Relaxed structures: Fm-3m Pb(111) on Fm-3m Cu(100)

3 cells of Pb(111) on 5 of Cu(100), with [10-1] along [001]; the film is strained by +1.7% and −2.1% in the plane and +0.4% along its normal. The learned potential PET-MAD placed the film on the substrate, for up to three pairs of terminations. DFT then relaxed up to 6 Å on each side of the interface, with the rest of the substrate held and the rest of the film rigid, and the same atoms of each slab alone.

The interface (Cu35Pb15), relaxed in r2SCAN+rVV10:
50
Lattice="2.5239 2.5239 0 -7.5718 5.0479 0 0 0 38.4" pbc="T T F"
Cu -2.524 2.523 7.013
Cu 0 2.523 7.013
Cu -5.048 5.047 7.013
Cu -2.524 5.047 7.013
Cu -5.048 7.571 7.013
Cu -1.263 1.261 8.731
Cu 1.261 1.261 8.731
Cu -3.787 3.784 8.731
Cu -1.263 3.784 8.731
Cu -3.787 6.308 8.731
Cu 0.001 0.001 10.509
Cu -2.523 2.525 10.509
Cu 0.001 2.525 10.509
Cu -5.047 5.049 10.509
Cu -2.523 5.049 10.509
Cu -1.262 1.262 12.263
Cu 1.262 1.262 12.263
Cu -3.786 3.786 12.263
Cu -1.262 3.786 12.263
Cu -3.786 6.31 12.263
Cu -2.534 2.525 14.033
Cu -0.005 2.528 14.021
Cu -7.566 5.049 14.029
Cu -5.04 5.041 14.023
Cu -2.521 5.035 14.034
Cu -1.27 1.27 15.777
Cu -3.791 3.771 15.818
Cu -1.271 3.775 15.814
Cu -6.3 6.317 15.774
Cu -3.77 6.295 15.781
Cu 0.02 2.51 17.532
Cu -7.541 5.074 17.516
Cu -5.057 5.061 17.53
Cu -2.544 2.491 17.591
Cu -2.544 5.016 17.605
Pb -6.01 6.565 19.782
Pb -1.167 3.184 19.91
Pb -4.285 3.877 19.894
Pb 0.416 1.126 22.93
Pb -2.956 1.978 22.97
Pb -3.793 5.388 22.959
Pb 1.115 3.002 25.809
Pb -2.25 3.843 25.809
Pb -5.615 4.684 25.809
Pb -0.819 2.41 28.742
Pb -4.184 3.251 28.742
Pb -5.025 6.616 28.742
Pb 0.619 0.98 31.508
Pb -0.223 4.345 31.508
Pb -3.588 5.187 31.508

The strained slab of Fm-3m Pb(111) alone (Pb15), relaxed in r2SCAN+rVV10:
15
Lattice="2.5239 2.5239 0 -7.5718 5.0479 0 0 0 25.6" pbc="T T F"
Pb -1.013 2.536 7.11
Pb -4.379 3.381 7.116
Pb -5.221 6.747 7.114
Pb 0.4 1.111 9.874
Pb -0.446 4.474 9.873
Pb -3.81 5.316 9.87
Pb 1.079 2.966 12.791
Pb -2.287 3.807 12.791
Pb -5.652 4.648 12.791
Pb -0.855 2.374 15.724
Pb -4.22 3.215 15.724
Pb -5.062 6.58 15.724
Pb 0.582 0.944 18.49
Pb -0.259 4.309 18.49
Pb -3.625 5.151 18.49
